Relaxed structures from a DFT study of Mo on S's site in free-standing monolayer 2H-MoS2

They can include metastable forms and reference structures, such as a clean host or a free molecule. Learned potentials proposed many of the starting structures, and made any amorphous part.

A slab (Mo37S71, charge +2), relaxed in r2SCAN+rVV10:
108
Lattice="19.0338 0 0 -9.5169 16.4837 0 0 0 19" pbc="T T F"
S 0 1.842 7.796
S 3.249 1.777 7.876
S 15.786 1.778 7.877
S -1.595 4.663 7.902
S 1.595 4.664 7.9
S 6.364 1.832 8.001
S 9.518 1.832 8.02
S 12.671 1.832 8.001
S 4.776 4.595 7.988
S 7.939 4.587 8.023
S 11.096 4.587 8.023
S 14.259 4.595 7.99
S -3.195 7.331 8.024
S 3.195 7.331 8.023
S 6.355 7.339 8.034
S 9.518 7.338 8.039
S 12.68 7.339 8.035
S 0 7.356 8.011
S -4.771 10.076 8.043
S -1.593 10.069 8.036
S 1.593 10.069 8.035
S 4.772 10.076 8.042
S 7.937 10.081 8.045
S 11.098 10.081 8.045
S -6.361 12.821 8.03
S -3.173 12.805 8.03
S 0.001 12.808 8.031
S 3.174 12.805 8.03
S 6.363 12.822 8.031
S 9.517 12.822 8.03
S -4.737 15.537 7.992
S 4.739 15.538 7.993
S -7.956 15.572 7.978
S -1.579 15.557 8.017
S 1.58 15.557 8.017
S 7.957 15.573 7.979
Mo 1.618 2.757 9.317
Mo 17.417 2.757 9.318
Mo 0.001 0.13 9.496
Mo 4.743 2.751 9.522
Mo 14.292 2.751 9.523
Mo 0 5.492 9.519
Mo 3.176 5.467 9.542
Mo 15.859 5.468 9.544
Mo -6.355 16.476 9.504
Mo 6.356 16.478 9.505
Mo 6.341 -0.001 9.558
Mo 9.518 -0.001 9.576
Mo 12.694 -0.001 9.559
Mo 7.93 2.75 9.574
Mo 11.105 2.75 9.575
Mo 6.347 5.495 9.576
Mo 9.517 5.5 9.588
Mo 12.688 5.495 9.577
Mo -1.59 8.227 9.582
Mo 1.591 8.227 9.582
Mo 4.767 8.24 9.595
Mo 7.934 8.248 9.6
Mo 11.1 8.248 9.601
Mo 14.268 8.24 9.596
Mo -3.178 10.982 9.595
Mo 0.001 10.977 9.592
Mo 3.179 10.982 9.595
Mo 6.355 10.999 9.6
Mo 9.517 11.002 9.602
Mo 12.68 10.999 9.6
Mo -4.764 13.734 9.575
Mo -1.588 13.73 9.583
Mo 1.589 13.73 9.583
Mo 4.766 13.735 9.576
Mo -7.948 13.767 9.575
Mo 7.949 13.767 9.576
S 3.06 1.823 11.014
S 15.975 1.824 11.016
S 6.312 1.836 11.105
S 9.517 1.831 11.132
S 12.723 1.836 11.106
S -1.52 4.501 11.12
S 1.522 4.502 11.118
S 4.752 4.555 11.106
S 7.928 4.575 11.137
S 11.106 4.575 11.138
S 14.282 4.555 11.107
S -3.173 7.288 11.128
S 0.001 7.3 11.118
S 3.174 7.288 11.127
S 6.348 7.318 11.15
S -1.588 10.057 11.146
S 1.59 10.057 11.146
S -3.179 12.823 11.142
S 0.001 12.817 11.142
S 3.18 12.823 11.142
S -6.361 12.852 11.141
S 6.362 12.852 11.141
S 9.518 12.855 11.145
S -4.781 15.583 11.098
S -1.594 15.572 11.128
S 1.595 15.573 11.129
S 4.782 15.584 11.099
S -7.97 15.675 11.083
S 7.972 15.676 11.084
Mo 0.002 2.577 11.204
S 9.517 7.326 11.156
S 12.687 7.318 11.151
S -4.765 10.074 11.155
S 4.766 10.074 11.154
S 7.934 10.083 11.161
S 11.1 10.083 11.161

A slab (Mo37S71, charge +2, net moment 2 μB), relaxed in r2SCAN+rVV10:
108
Lattice="19.0338 0 0 -9.5169 16.4837 0 0 0 19" pbc="T T F"
S 0.009 1.827 7.731
S 3.241 1.807 7.813
S 1.585 4.643 7.813
S -7.88 15.521 7.817
S 7.876 15.536 7.814
S 9.522 1.841 7.95
S 12.693 1.843 7.936
S 15.867 1.85 7.875
S 6.355 1.852 7.93
S -1.6 4.566 7.874
S 4.776 4.584 7.915
S 14.269 4.582 7.936
S -3.182 7.318 7.937
S 3.184 7.331 7.926
S 6.353 7.327 7.948
S -0.01 7.35 7.909
S -1.595 10.076 7.936
S 1.587 10.078 7.93
S 4.764 10.069 7.942
S 7.934 10.065 7.948
S -6.36 12.802 7.932
S -3.174 12.811 7.935
S -0.003 12.821 7.935
S 3.168 12.816 7.929
S 6.344 12.805 7.923
S 9.523 12.803 7.915
S -4.724 15.546 7.893
S -1.579 15.572 7.934
S 1.58 15.574 7.935
S 4.734 15.564 7.908
S 7.94 4.584 7.952
S 11.105 4.583 7.956
S 9.521 7.323 7.959
S 12.686 7.322 7.957
S -4.766 10.064 7.951
S 11.103 10.062 7.953
Mo 0.017 0.003 9.268
Mo 1.596 2.731 9.262
Mo 15.877 0.011 9.419
Mo -1.506 2.701 9.385
Mo -0.005 5.477 9.419
Mo 7.945 13.756 9.45
Mo -6.339 16.479 9.4
Mo 6.337 0.006 9.476
Mo 9.517 0.005 9.497
Mo 12.691 0.006 9.483
Mo 11.113 2.748 9.508
Mo 14.307 2.748 9.479
Mo 4.735 2.757 9.459
Mo 7.928 2.752 9.505
Mo -3.158 5.467 9.479
Mo 3.161 5.47 9.452
Mo 6.342 5.491 9.501
Mo 9.521 5.495 9.517
Mo 12.693 5.491 9.51
Mo -4.755 8.233 9.509
Mo -1.592 8.236 9.484
Mo 1.585 8.235 9.475
Mo 4.76 8.236 9.499
Mo 7.932 8.24 9.512
Mo 11.104 8.238 9.517
Mo -3.177 10.986 9.499
Mo -0.001 10.988 9.49
Mo 3.172 10.988 9.491
Mo 6.35 10.99 9.498
Mo 9.518 10.992 9.501
Mo 12.682 10.989 9.507
Mo -4.768 13.74 9.477
Mo -1.592 13.739 9.491
Mo 1.587 13.737 9.49
Mo 4.763 13.74 9.474
Mo 11.082 13.753 9.462
S 1.515 4.47 10.949
S 7.987 15.675 10.949
S 3.041 1.79 11.014
S 6.311 1.839 11.032
S 12.721 1.829 11.045
S 15.97 1.821 10.982
S -1.525 4.49 10.982
S 4.732 4.571 11.028
S 14.301 4.564 11.047
S -3.156 7.3 11.046
S 0.001 7.291 11.01
S 3.156 7.292 11.029
S -1.585 10.066 11.047
S 1.585 10.063 11.043
S -6.369 12.847 11.034
S -3.184 12.828 11.045
S -0.001 12.821 11.046
S 3.18 12.826 11.042
S 9.509 12.847 11.028
S 6.365 12.85 11.028
S -4.78 15.58 11.009
S -1.599 15.574 11.044
S 1.593 15.57 11.046
S 4.79 15.584 11.009
S -7.965 15.709 11.018
S 9.519 1.831 11.06
S 7.924 4.577 11.066
S 11.111 4.574 11.07
S 6.338 7.323 11.061
S 9.517 7.325 11.074
S 12.697 7.32 11.07
S -4.758 10.072 11.061
S 4.757 10.074 11.051
S 7.93 10.08 11.061
S 11.1 10.079 11.067
Mo 0.578 1.513 11.269

A slab (Mo37S71, charge +2, net moment 4 μB), relaxed in r2SCAN+rVV10:
108
Lattice="19.0338 0 0 -9.5169 16.4837 0 0 0 19" pbc="T T F"
S -0.009 1.833 7.558
S 3.217 1.83 7.643
S 1.597 4.603 7.645
S 7.921 15.547 7.649
S 6.355 1.848 7.73
S 9.522 1.839 7.743
S 12.691 1.841 7.731
S 15.865 1.857 7.675
S -1.607 4.562 7.678
S 4.772 4.586 7.727
S 7.939 4.587 7.748
S 11.104 4.585 7.748
S 14.267 4.585 7.733
S -3.181 7.32 7.739
S -0.007 7.329 7.723
S 3.182 7.321 7.739
S -1.594 10.071 7.741
S 1.588 10.068 7.738
S 4.765 10.068 7.75
S -6.366 12.812 7.749
S -3.181 12.815 7.741
S -0.004 12.818 7.738
S 3.174 12.815 7.735
S 6.353 12.812 7.735
S 9.527 12.811 7.74
S -7.923 15.538 7.666
S -4.747 15.557 7.714
S -1.585 15.571 7.734
S 1.584 15.57 7.732
S 4.75 15.566 7.714
S 6.352 7.329 7.751
S 9.52 7.329 7.757
S 12.686 7.328 7.753
S -4.768 10.07 7.755
S 7.937 10.071 7.755
S 11.102 10.07 7.759
Mo 0.004 0.055 9.128
Mo 1.559 2.708 9.104
Mo 3.158 0.012 9.231
Mo 15.89 0.021 9.232
Mo -1.532 2.712 9.193
Mo -0.005 5.45 9.238
Mo 6.337 0.009 9.283
Mo 9.518 0.004 9.293
Mo 12.695 0.006 9.282
Mo 14.296 2.75 9.278
Mo 4.753 2.759 9.273
Mo 7.934 2.753 9.301
Mo 11.112 2.75 9.3
Mo 3.163 5.464 9.274
Mo 6.346 5.495 9.304
Mo 9.521 5.496 9.311
Mo 12.692 5.493 9.305
Mo 15.868 5.472 9.282
Mo -1.59 8.231 9.291
Mo 1.585 8.226 9.288
Mo 4.76 8.232 9.306
Mo 7.933 8.242 9.314
Mo 11.104 8.241 9.317
Mo 14.276 8.234 9.309
Mo -3.178 10.986 9.303
Mo -0.002 10.983 9.294
Mo 3.173 10.986 9.297
Mo 6.351 10.992 9.306
Mo 9.518 10.992 9.314
Mo 12.683 10.99 9.316
Mo -4.772 13.741 9.292
Mo -1.593 13.739 9.293
Mo 1.588 13.738 9.29
Mo 4.767 13.741 9.283
Mo 7.948 13.757 9.274
Mo 11.083 13.752 9.296
S 3.083 1.818 10.817
S 6.331 1.838 10.839
S 12.714 1.83 10.843
S 15.951 1.83 10.789
S 1.516 4.445 10.775
S -1.544 4.493 10.792
S 4.748 4.575 10.844
S 14.289 4.567 10.848
S -3.161 7.301 10.85
S -0.002 7.279 10.821
S 3.158 7.292 10.843
S 1.584 10.06 10.849
S -0.001 12.821 10.846
S 3.18 12.828 10.845
S 6.359 12.847 10.843
S -4.784 15.588 10.823
S -1.594 15.575 10.845
S 1.595 15.571 10.844
S 4.792 15.59 10.815
S -7.979 15.705 10.849
S 7.986 15.674 10.773
S 9.523 1.831 10.854
S 7.932 4.578 10.864
S 11.11 4.574 10.864
S 6.343 7.323 10.867
S 9.518 7.324 10.873
S 12.695 7.32 10.869
S -4.756 10.069 10.866
S -1.585 10.063 10.852
S 4.757 10.073 10.859
S 7.929 10.077 10.87
S 11.101 10.074 10.876
S -6.36 12.839 10.854
S -3.181 12.827 10.851
S 9.506 12.838 10.855
Mo 0.749 1.48 11.442

A slab (Mo37S71, net moment 2 μB), relaxed in r2SCAN+rVV10:
108
Lattice="19.0338 0 0 -9.5169 16.4837 0 0 0 19" pbc="T T F"
S 0 1.843 7.733
S 3.219 1.825 7.836
S 15.814 1.825 7.836
S -7.873 15.535 7.82
S 7.873 15.535 7.82
S 6.362 1.839 7.923
S 9.517 1.837 7.944
S 12.672 1.838 7.923
S -1.589 4.608 7.859
S 1.59 4.608 7.86
S 4.767 4.592 7.926
S 14.267 4.592 7.926
S -3.179 7.326 7.946
S 0 7.345 7.925
S 3.179 7.326 7.947
S -6.346 12.808 7.938
S -3.166 12.806 7.942
S 0 12.811 7.946
S 3.166 12.806 7.942
S 6.346 12.808 7.938
S 9.517 12.819 7.93
S -4.716 15.546 7.895
S 4.716 15.546 7.895
S -1.573 15.561 7.933
S 1.574 15.561 7.933
S 7.935 4.588 7.954
S 11.099 4.588 7.954
S 6.348 7.333 7.962
S 9.517 7.334 7.968
S 12.686 7.333 7.962
S -4.762 10.069 7.962
S -1.589 10.071 7.952
S 1.589 10.071 7.952
S 4.762 10.069 7.962
S 7.933 10.075 7.964
S 11.102 10.075 7.964
Mo 0 0.031 9.267
Mo 1.565 2.708 9.332
Mo 17.468 2.708 9.332
Mo 3.19 0.009 9.401
Mo 15.844 0.009 9.401
Mo 0 5.479 9.437
Mo 6.35 0.001 9.474
Mo 9.517 0 9.495
Mo 12.684 0 9.474
Mo 4.751 2.746 9.456
Mo 7.929 2.749 9.499
Mo 11.105 2.749 9.499
Mo 14.283 2.746 9.455
Mo -3.16 5.471 9.474
Mo 3.16 5.471 9.474
Mo 6.341 5.494 9.506
Mo 9.517 5.498 9.517
Mo 12.693 5.494 9.506
Mo -4.755 8.236 9.516
Mo -1.585 8.232 9.498
Mo 1.585 8.232 9.498
Mo 4.756 8.236 9.516
Mo 7.931 8.247 9.524
Mo 11.103 8.247 9.524
Mo -6.347 10.997 9.514
Mo -3.172 10.986 9.51
Mo 0 10.983 9.507
Mo 3.172 10.986 9.51
Mo 6.347 10.997 9.515
Mo 9.517 11.004 9.512
Mo -4.757 13.738 9.481
Mo -1.585 13.734 9.498
Mo 1.585 13.734 9.498
Mo 4.757 13.738 9.481
Mo -7.935 13.766 9.463
Mo 7.936 13.766 9.463
S 3.085 1.821 10.961
S 6.32 1.83 11.032
S 12.714 1.83 11.032
S 15.949 1.821 10.961
S -1.523 4.465 10.979
S 1.523 4.465 10.979
S 4.736 4.557 11.035
S 14.298 4.557 11.035
S 0 7.287 11.032
S -6.36 12.86 11.042
S 6.36 12.86 11.042
S 9.517 12.871 11.034
S -4.776 15.588 11.006
S -1.592 15.572 11.046
S 1.592 15.572 11.046
S 4.776 15.587 11.006
S -7.972 15.713 10.951
S 7.972 15.713 10.951
S 9.517 1.83 11.054
S 7.924 4.573 11.064
S 11.11 4.573 11.064
S -3.157 7.291 11.052
S 3.157 7.291 11.052
S 6.339 7.32 11.073
S 9.517 7.327 11.079
S 12.695 7.32 11.072
S -4.757 10.075 11.069
S -1.585 10.062 11.062
S 1.585 10.062 11.062
S 4.758 10.075 11.07
S 7.933 10.089 11.074
S 11.101 10.089 11.074
S -3.179 12.829 11.053
S 0 12.821 11.057
S 3.179 12.829 11.053
Mo -0.001 1.621 11.267

A slab (Mo37S71, net moment 4 μB), relaxed in r2SCAN+rVV10:
108
Lattice="19.0338 0 0 -9.5169 16.4837 0 0 0 19" pbc="T T F"
S 0.001 1.835 7.649
S 3.229 1.808 7.682
S 15.817 1.817 7.693
S -1.598 4.6 7.711
S 1.597 4.621 7.696
S -7.94 15.559 7.726
S 7.937 15.556 7.723
S 6.363 1.831 7.777
S 9.518 1.832 7.796
S 12.675 1.832 7.779
S 4.771 4.588 7.773
S 7.938 4.583 7.801
S 11.101 4.583 7.803
S 14.267 4.586 7.781
S -3.181 7.326 7.794
S -0.002 7.342 7.771
S 3.183 7.332 7.788
S 6.351 7.333 7.807
S 9.519 7.332 7.815
S 12.686 7.331 7.811
S -4.764 10.072 7.812
S -1.591 10.073 7.801
S 1.589 10.074 7.798
S 4.765 10.074 7.808
S 7.935 10.076 7.814
S 11.102 10.076 7.816
S -6.352 12.818 7.797
S -3.172 12.811 7.798
S -0.001 12.814 7.798
S 3.171 12.812 7.796
S 6.351 12.817 7.795
S 9.517 12.819 7.796
S -4.741 15.549 7.765
S -1.58 15.561 7.789
S 1.58 15.561 7.789
S 4.74 15.551 7.764
Mo -0.01 0.062 9.233
Mo 1.61 2.731 9.168
Mo 17.439 2.71 9.193
Mo 3.164 0.011 9.279
Mo 6.344 0 9.333
Mo 12.69 -0.001 9.333
Mo 15.869 0.011 9.281
Mo 4.754 2.742 9.308
Mo 7.93 2.746 9.35
Mo 14.284 2.741 9.315
Mo 0 5.472 9.28
Mo 3.169 5.482 9.318
Mo 15.869 5.477 9.326
Mo -1.586 8.232 9.345
Mo 1.587 8.232 9.342
Mo -4.762 13.738 9.344
Mo 4.762 13.738 9.341
Mo -7.941 13.762 9.336
Mo 7.939 13.761 9.335
Mo 0 16.481 9.348
Mo 11.106 2.745 9.351
Mo 6.344 5.493 9.351
Mo 9.518 5.495 9.364
Mo 12.692 5.492 9.356
Mo -4.756 8.237 9.365
Mo 4.758 8.239 9.36
Mo 7.932 8.245 9.37
Mo 11.104 8.245 9.373
Mo -6.348 10.997 9.367
Mo -3.173 10.986 9.361
Mo 0 10.983 9.356
Mo 3.173 10.986 9.358
Mo 6.349 10.997 9.364
Mo 9.517 11 9.367
Mo -1.587 13.734 9.352
Mo 1.587 13.734 9.35
S 3.086 1.829 10.822
S 15.942 1.821 10.831
S -1.529 4.463 10.835
S 1.535 4.468 10.826
S -7.975 15.677 10.841
S 7.967 15.671 10.843
S 6.322 1.83 10.887
S 9.517 1.827 10.906
S 12.712 1.828 10.89
S 4.742 4.561 10.881
S 7.925 4.573 10.911
S 11.109 4.572 10.914
S 14.294 4.559 10.889
S -3.158 7.296 10.902
S 0.001 7.282 10.874
S 3.161 7.297 10.896
S 6.339 7.319 10.917
S 9.517 7.325 10.926
S 12.695 7.319 10.921
S -4.758 10.074 10.92
S -1.584 10.06 10.91
S 1.585 10.059 10.908
S 4.758 10.074 10.916
S 7.931 10.083 10.924
S 11.102 10.083 10.926
S -3.178 12.826 10.908
S 0 12.819 10.908
S 3.178 12.825 10.906
S 6.356 12.85 10.903
S -6.358 12.851 10.906
S 9.516 12.855 10.904
S -4.784 15.587 10.871
S -1.594 15.571 10.9
S 1.593 15.57 10.9
S 4.783 15.585 10.87
Mo 0.076 2.136 11.351

A slab (Mo37S71, charge +1, net moment 1 μB), relaxed in r2SCAN+rVV10:
108
Lattice="19.0338 0 0 -9.5169 16.4837 0 0 0 19" pbc="T T F"
S -0.003 1.829 7.744
S 15.787 1.807 7.833
S -1.578 4.651 7.842
S -7.862 15.538 7.842
S 7.871 15.514 7.831
S 3.167 1.846 7.919
S 1.596 4.564 7.92
S 14.261 4.584 7.948
S 0.012 7.353 7.945
S 9.516 12.805 7.948
S 4.717 15.544 7.925
S -4.727 15.563 7.944
S 6.34 1.844 7.978
S 9.511 1.841 7.989
S 12.677 1.85 7.965
S 4.763 4.581 7.976
S 7.928 4.582 7.996
S 11.095 4.583 7.989
S -3.18 7.335 7.961
S 3.181 7.315 7.978
S 6.346 7.321 7.996
S 9.513 7.323 7.997
S 12.683 7.327 7.985
S -4.761 10.071 7.982
S -1.585 10.08 7.972
S 1.594 10.076 7.977
S 4.764 10.062 7.989
S 7.931 10.063 7.989
S 11.102 10.067 7.986
S -6.341 12.809 7.961
S -3.166 12.817 7.972
S 0.003 12.821 7.977
S 3.17 12.809 7.972
S 6.355 12.799 7.964
S -1.579 15.573 7.977
S 1.576 15.571 7.972
Mo 19.011 0.002 9.273
Mo 17.44 2.725 9.276
Mo 1.49 2.69 9.434
Mo 6.341 16.481 9.42
Mo 3.172 0.018 9.456
Mo 6.343 0.005 9.524
Mo 9.518 0.005 9.538
Mo 12.694 0.006 9.51
Mo 4.728 2.749 9.519
Mo 7.922 2.75 9.547
Mo 11.106 2.752 9.542
Mo 14.305 2.752 9.489
Mo -3.16 5.473 9.482
Mo 0.014 5.484 9.456
Mo 3.159 5.466 9.519
Mo 12.694 5.492 9.535
Mo -4.756 8.237 9.535
Mo -1.583 8.236 9.514
Mo 1.589 8.236 9.524
Mo 4.756 8.231 9.547
Mo 11.102 8.241 9.548
Mo -6.347 10.994 9.536
Mo -3.172 10.989 9.533
Mo 0.003 10.988 9.532
Mo 3.177 10.986 9.538
Mo 6.35 10.988 9.542
Mo 9.517 10.994 9.535
Mo -4.761 13.742 9.514
Mo -1.585 13.739 9.532
Mo 1.592 13.739 9.53
Mo 4.767 13.737 9.51
Mo -7.943 13.758 9.482
Mo 7.949 13.758 9.488
Mo 6.337 5.49 9.55
Mo 9.515 5.494 9.554
Mo 7.93 8.24 9.554
S 3.065 1.82 11.029
S 16.009 1.794 11.028
S -1.513 4.463 10.967
S 1.522 4.489 11.029
S 4.787 15.584 11.033
S -7.995 15.692 10.966
S 7.97 15.711 11.026
S 6.312 1.831 11.086
S 9.517 1.832 11.098
S 12.729 1.838 11.066
S 4.732 4.563 11.089
S 7.923 4.575 11.109
S 11.113 4.577 11.102
S 14.309 4.567 11.059
S -3.154 7.289 11.065
S 0.001 7.293 11.051
S 3.155 7.296 11.086
S 6.338 7.321 11.109
S 9.519 7.326 11.111
S 12.698 7.321 11.097
S -4.757 10.074 11.09
S -1.584 10.062 11.082
S 1.587 10.065 11.088
S 4.759 10.072 11.099
S 7.935 10.082 11.102
S 11.104 10.083 11.097
S -3.18 12.827 11.082
S 0.004 12.822 11.087
S 3.186 12.829 11.082
S -6.367 12.855 11.065
S 6.37 12.851 11.066
S 9.524 12.855 11.059
S -4.786 15.585 11.05
S -1.592 15.572 11.088
S 1.601 15.575 11.082
Mo -0.505 1.532 11.256

A slab (Mo37S71, charge +1, net moment 3 μB), relaxed in r2SCAN+rVV10:
108
Lattice="19.0338 0 0 -9.5169 16.4837 0 0 0 19" pbc="T T F"
S 0.006 1.826 7.693
S 3.241 1.816 7.737
S 1.591 4.642 7.737
S 7.883 15.533 7.749
S 6.372 1.839 7.837
S 15.861 1.846 7.79
S -1.602 4.563 7.797
S 4.778 4.594 7.827
S -0.011 7.341 7.839
S 3.181 7.333 7.845
S 3.16 12.811 7.848
S 6.336 12.8 7.839
S -7.907 15.542 7.78
S -4.739 15.553 7.83
S 4.73 15.558 7.822
S 9.53 1.836 7.861
S 12.694 1.839 7.852
S 7.948 4.586 7.862
S 11.112 4.584 7.872
S 14.274 4.582 7.86
S -3.181 7.319 7.868
S 6.355 7.333 7.861
S 9.528 7.329 7.878
S 12.691 7.327 7.883
S -4.769 10.071 7.886
S -1.6 10.073 7.869
S 1.58 10.073 7.856
S 4.759 10.068 7.86
S 7.939 10.07 7.869
S 11.107 10.071 7.884
S -6.368 12.817 7.877
S -3.184 12.814 7.87
S -0.01 12.816 7.861
S 9.53 12.811 7.852
S -1.581 15.565 7.856
S 1.578 15.567 7.852
Mo 19.01 0.018 9.239
Mo 1.613 2.758 9.201
Mo 3.169 0.018 9.337
Mo 15.87 0.001 9.339
Mo -1.526 2.701 9.306
Mo 0.002 5.465 9.347
Mo 6.342 0.008 9.398
Mo 9.518 0.002 9.414
Mo 12.69 0.001 9.398
Mo 11.116 2.748 9.421
Mo 14.302 2.742 9.398
Mo 4.766 2.757 9.366
Mo 7.938 2.751 9.413
Mo -3.158 5.468 9.406
Mo 3.164 5.477 9.373
Mo 6.349 5.497 9.409
Mo 9.525 5.495 9.43
Mo 12.698 5.49 9.432
Mo -1.59 8.232 9.415
Mo 1.585 8.232 9.401
Mo 4.758 8.236 9.415
Mo 7.935 8.242 9.428
Mo 11.107 8.242 9.442
Mo 14.278 8.234 9.439
Mo -3.18 10.988 9.433
Mo -0.005 10.984 9.418
Mo 3.169 10.984 9.412
Mo 6.344 10.988 9.414
Mo 9.517 10.994 9.429
Mo 12.681 10.995 9.444
Mo -4.774 13.747 9.417
Mo -1.594 13.738 9.419
Mo 1.582 13.735 9.41
Mo 4.756 13.733 9.391
Mo 7.93 13.742 9.374
Mo 11.077 13.766 9.412
S 6.328 1.841 10.949
S 15.962 1.81 10.903
S 3.085 1.852 10.888
S -1.522 4.482 10.909
S 1.53 4.472 10.89
S 4.748 4.573 10.938
S 0.003 7.283 10.939
S 6.349 12.839 10.95
S -4.785 15.6 10.938
S 4.781 15.578 10.927
S 7.953 15.633 10.876
S 9.523 1.831 10.973
S 12.718 1.825 10.963
S 7.928 4.577 10.974
S 11.112 4.572 10.986
S 14.299 4.558 10.97
S -3.156 7.296 10.976
S 3.161 7.294 10.952
S 6.341 7.321 10.975
S 9.516 7.324 10.991
S 12.696 7.318 10.996
S -4.759 10.072 10.995
S -1.585 10.063 10.978
S 1.584 10.059 10.967
S 4.754 10.071 10.97
S 7.925 10.079 10.981
S 11.096 10.079 10.997
S -3.185 12.832 10.978
S -0.002 12.82 10.971
S 3.176 12.823 10.96
S 9.497 12.847 10.962
S -6.37 12.854 10.977
S -1.595 15.577 10.966
S 1.592 15.569 10.964
S -7.981 15.735 10.959
Mo 0.53 1.55 11.307

A slab (Mo37S71, charge +1, net moment 5 μB), relaxed in r2SCAN+rVV10:
108
Lattice="19.0338 0 0 -9.5169 16.4837 0 0 0 19" pbc="T T F"
S -0.002 1.831 7.55
S 3.189 1.843 7.617
S 15.847 1.845 7.623
S -1.606 4.583 7.623
S 1.604 4.588 7.618
S -7.934 15.547 7.619
S 7.933 15.548 7.62
S 6.349 1.841 7.697
S 9.517 1.838 7.712
S 12.686 1.841 7.699
S 4.769 4.584 7.695
S 7.934 4.582 7.716
S 11.1 4.582 7.717
S 14.266 4.584 7.698
S -3.182 7.323 7.699
S -0.001 7.335 7.678
S 3.182 7.324 7.697
S 6.35 7.326 7.716
S 9.517 7.325 7.723
S 12.684 7.326 7.718
S -4.765 10.069 7.712
S -1.591 10.073 7.7
S 1.59 10.073 7.7
S 4.764 10.069 7.712
S 7.933 10.068 7.716
S 11.101 10.068 7.717
S -6.351 12.812 7.697
S -3.174 12.816 7.7
S 0 12.82 7.702
S 3.174 12.817 7.7
S 6.35 12.812 7.697
S 9.517 12.809 7.695
S -4.75 15.562 7.676
S -1.584 15.571 7.699
S 1.584 15.571 7.7
S 4.75 15.563 7.678
Mo 0 0.041 9.117
Mo -1.549 2.725 9.123
Mo 1.551 2.726 9.113
Mo 3.143 0.016 9.189
Mo 6.336 0.005 9.246
Mo 12.697 0.005 9.248
Mo 15.89 0.016 9.192
Mo 4.739 2.747 9.236
Mo 14.295 2.747 9.239
Mo -3.163 5.477 9.24
Mo 0 5.46 9.192
Mo 3.163 5.477 9.236
Mo -1.587 8.231 9.248
Mo 1.587 8.231 9.246
Mo -4.768 13.74 9.246
Mo 4.767 13.74 9.247
Mo -7.941 13.752 9.237
Mo 7.941 13.752 9.237
Mo 9.517 0.002 9.261
Mo 7.925 2.748 9.268
Mo 11.109 2.748 9.269
Mo 6.342 5.493 9.268
Mo 9.517 5.494 9.278
Mo 12.692 5.492 9.27
Mo 4.757 8.236 9.267
Mo 7.931 8.241 9.278
Mo 11.103 8.241 9.279
Mo 14.277 8.235 9.269
Mo -3.175 10.987 9.261
Mo 0 10.985 9.256
Mo 3.174 10.987 9.26
Mo 6.349 10.993 9.267
Mo 9.517 10.991 9.269
Mo 12.685 10.993 9.268
Mo -1.59 13.738 9.255
Mo 1.589 13.738 9.256
S 3.066 1.826 10.746
S 15.964 1.826 10.749
S -1.53 4.491 10.75
S 1.53 4.489 10.746
S -7.979 15.661 10.747
S 7.979 15.659 10.747
S 6.317 1.83 10.806
S 9.516 1.829 10.821
S 12.716 1.83 10.808
S 4.739 4.567 10.805
S 7.924 4.575 10.829
S 11.109 4.574 10.83
S 14.294 4.567 10.808
S -3.158 7.303 10.809
S 0 7.283 10.779
S 3.158 7.302 10.807
S 6.338 7.322 10.829
S 9.517 7.326 10.836
S 12.695 7.322 10.831
S -4.757 10.074 10.822
S -1.584 10.062 10.81
S 1.584 10.062 10.809
S 4.757 10.074 10.821
S 7.93 10.08 10.829
S 11.103 10.08 10.83
S -6.358 12.844 10.807
S -3.181 12.827 10.809
S 0 12.82 10.81
S 3.181 12.827 10.809
S 6.357 12.844 10.807
S 9.517 12.842 10.805
S -4.795 15.589 10.777
S -1.597 15.571 10.809
S 1.596 15.571 10.81
S 4.795 15.588 10.779
Mo 0.037 1.825 11.45
